Relaxed structures: Ir2O2F3

Films of Ir2O2F3 with (001) faces were cut to different thicknesses. Each has the bulk's composition, and bare surfaces. Indices refer to the conventional cell of the ordered crystal (C2/c). The in-plane lattice was held at the bulk's, and all atoms relaxed.

Ir2O2F3 (C2/c), relaxed in PBEsol:
{"group": "C2/c", "cell": {"a": 12.468, "b": 4.653, "c": 5.492, "beta": 99.3}, "sites": [["F", "4e", 0, 0.0631, 0.25], ["F", "8f", 0.0969, 0.4152, 0.9582], ["Ir", "8f", 0.1517, 0.2396, 0.2945], ["O", "8f", 0.2025, 0.0907, 0.6296]]}

The (001) surface of Ir2O2F3 (C2/c), 5.4 Å film, relaxed in r2SCAN:
14
Lattice="4.6683 0 0 -2.3342 6.2567 0 0 0 17.9673" pbc="T T F"
F 0.424 5.2 5.942
O 0.575 2.775 7.109
Ir 1.545 4.263 7.132
F 2.282 6.122 7.442
Ir 3.856 1.777 7.754
F 2.268 0.829 8.187
O 2.958 3.513 8.16
O -0.624 1.852 9.808
F 0.066 4.536 9.781
Ir 3.146 3.589 10.213
F 2.386 5.501 10.525
Ir 0.789 1.103 10.835
O 1.759 2.59 10.858
F 1.911 0.166 12.026

The (001) surface of Ir2O2F3 (C2/c), 5.4 Å film, relaxed in PBEsol:
14
Lattice="4.653 0 0 -2.3265 6.234 0 0 0 17.9673" pbc="T T F"
F 0.419 5.119 5.904
O 0.583 2.718 7.119
Ir 1.546 4.21 7.102
F 2.28 6.063 7.381
Ir 3.836 1.745 7.725
O 2.963 3.479 8.115
F 2.276 0.79 8.174
F 0.051 4.556 9.794
O -0.637 1.867 9.852
Ir 3.144 3.601 10.242
F 2.373 5.517 10.587
O 1.744 2.628 10.849
Ir 0.781 1.136 10.865
F 1.908 0.227 12.064

The (001) surface of Ir2O2F3 (C2/c), 8.1 Å film, relaxed in r2SCAN:
21
Lattice="4.6683 0 0 -2.3342 6.2567 0 0 0 20.6774" pbc="T T F"
F -0.141 5.062 6.309
O 0.342 2.538 6.964
Ir 1.159 4.152 7.381
F 2.009 6.077 7.549
Ir 3.623 1.7 7.872
O 2.719 3.396 8.315
F 1.948 0.84 8.723
F 0.404 4.583 9.197
O -0.552 1.883 9.781
Ir -1.222 3.733 10.121
F -2.045 5.588 10.339
Ir 1.112 1.187 10.557
O 1.782 3.037 10.896
F 2.738 0.337 11.481
F -0.386 4.08 11.954
O 0.384 1.524 12.362
Ir 1.289 3.22 12.805
F 2.009 5.1 13.129
Ir 3.493 0.768 13.296
O 2.676 2.382 13.713
F -0.141 6.114 14.368

The (001) surface of Ir2O2F3 (C2/c), 8.1 Å film, relaxed in PBEsol:
21
Lattice="4.653 0 0 -2.3265 6.234 0 0 0 20.6774" pbc="T T F"
F -0.056 5.043 6.243
O 0.341 2.534 6.95
Ir 1.193 4.12 7.334
F 1.991 6.057 7.519
Ir 3.614 1.717 7.863
O 2.698 3.392 8.312
F 1.923 0.869 8.71
F 0.344 4.577 9.268
O -0.55 1.899 9.782
Ir -1.234 3.72 10.127
F -2.056 5.568 10.339
Ir 1.092 1.182 10.55
O 1.777 3.003 10.895
F 2.67 0.325 11.409
F -0.404 4.033 11.968
O 0.372 1.51 12.365
Ir 1.288 3.185 12.815
F 1.991 5.079 13.158
Ir 3.519 0.782 13.343
O 2.667 2.368 13.728
F -0.056 6.093 14.435

The (001) surface of Ir2O2F3 (C2/c), 10.8 Å film, relaxed in r2SCAN:
28
Lattice="4.6683 0 0 -2.3342 6.2567 0 0 0 23.3875" pbc="T T F"
F -0.138 5.053 6.305
O 0.347 2.528 6.965
Ir 1.162 4.144 7.376
F 2.012 6.069 7.534
Ir 3.628 1.691 7.877
O 2.71 3.382 8.316
F 1.954 0.836 8.728
F 0.429 4.561 9.21
O -0.506 1.919 9.778
Ir -1.224 3.742 10.104
F -2.04 5.598 10.3
Ir 1.124 1.192 10.561
O 1.864 2.985 10.983
F 2.725 0.351 11.461
F -0.391 4.123 11.927
O 0.47 1.489 12.404
Ir 1.21 3.282 12.826
F 2.04 5.133 13.088
Ir 3.558 0.732 13.283
O 2.84 2.555 13.61
F -0.429 6.17 14.177
F 0.38 3.638 14.66
O -0.376 1.093 15.072
Ir 3.374 2.784 15.511
F 2.656 4.662 15.853
Ir 1.173 0.331 16.012
O 1.987 1.946 16.423
F 0.138 5.678 17.082

The (001) surface of Ir2O2F3 (C2/c), 10.8 Å film, relaxed in PBEsol:
28
Lattice="4.653 0 0 -2.3265 6.234 0 0 0 23.3875" pbc="T T F"
F -0.012 5.056 6.214
O 0.347 2.551 6.93
Ir 1.219 4.126 7.317
F 2.022 6.059 7.518
Ir 3.644 1.718 7.863
O 2.701 3.376 8.315
F 1.963 0.864 8.733
F 0.396 4.535 9.287
O -0.493 1.926 9.791
Ir -1.218 3.737 10.111
F -2.029 5.589 10.287
Ir 1.125 1.201 10.563
O 1.864 2.973 10.994
F 2.727 0.35 11.454
F -0.401 4.108 11.934
O 0.462 1.485 12.393
Ir 1.201 3.257 12.824
F 2.029 5.103 13.1
Ir 3.545 0.721 13.276
O 2.82 2.533 13.597
F -0.396 6.157 14.101
F 0.363 3.594 14.654
O -0.375 1.082 15.072
Ir 3.336 2.74 15.525
F 2.631 4.634 15.869
Ir 1.108 0.332 16.071
O 1.98 1.907 16.458
F 0.012 5.636 17.174

The (001) surface of Ir2O2F3 (C2/c), 13.6 Å film, relaxed in r2SCAN:
35
Lattice="4.6683 0 0 -2.3342 6.2567 0 0 0 26.0975" pbc="T T F"
F -0.137 5.06 6.299
O 0.342 2.534 6.961
Ir 1.16 4.15 7.373
F 2.011 6.074 7.534
Ir 3.626 1.695 7.876
O 2.708 3.387 8.312
F 1.954 0.836 8.735
F 0.431 4.561 9.213
O -0.516 1.921 9.775
Ir -1.225 3.748 10.101
F -2.045 5.603 10.296
Ir 1.119 1.196 10.562
O 1.878 2.977 10.987
F 2.718 0.36 11.46
F -0.399 4.128 11.929
O 0.417 1.533 12.393
Ir 1.21 3.287 12.813
F 2.03 5.143 13.049
Ir 3.544 0.741 13.284
O 2.751 2.496 13.705
F -0.399 6.157 14.168
F 0.384 3.668 14.638
O 4.213 1.051 15.111
Ir 3.453 2.833 15.535
F 2.624 4.682 15.802
Ir 1.109 0.281 15.996
O 1.818 2.107 16.322
F 0.431 5.724 16.885
F -0.381 3.193 17.362
O 0.374 0.642 17.786
Ir 1.292 2.334 18.222
F 2.011 4.211 18.563
Ir 1.16 6.135 18.725
O 2.677 1.494 19.137
F -0.137 5.225 19.799

The (001) surface of Ir2O2F3 (C2/c), 13.6 Å film, relaxed in PBEsol:
35
Lattice="4.653 0 0 -2.3265 6.234 0 0 0 26.0975" pbc="T T F"
F -0.017 5.057 6.211
O 0.334 2.551 6.926
Ir 1.215 4.123 7.304
F 2.009 6.055 7.519
Ir 3.634 1.719 7.866
O 2.687 3.374 8.313
F 1.949 0.862 8.744
F 0.375 4.525 9.314
O -0.515 1.925 9.793
Ir -1.24 3.736 10.114
F -2.05 5.588 10.284
Ir 1.102 1.199 10.57
O 1.867 2.951 11.008
F 2.694 0.349 11.468
F -0.431 4.103 11.944
O 0.413 1.51 12.403
Ir 1.185 3.273 12.814
F 2.007 5.124 13.049
Ir 3.511 0.741 13.283
O 2.739 2.504 13.695
F -0.431 6.145 14.153
F 0.368 3.665 14.629
O 4.194 1.063 15.09
Ir 3.429 2.815 15.528
F 2.603 4.66 15.814
Ir 1.086 0.278 15.983
O 1.811 2.089 16.305
F 0.375 5.723 16.783
F -0.378 3.152 17.354
O 0.361 0.64 17.785
Ir 1.308 2.295 18.231
F 2.009 4.193 18.578
Ir 1.215 6.125 18.794
O 2.66 1.463 19.172
F -0.017 5.191 19.887
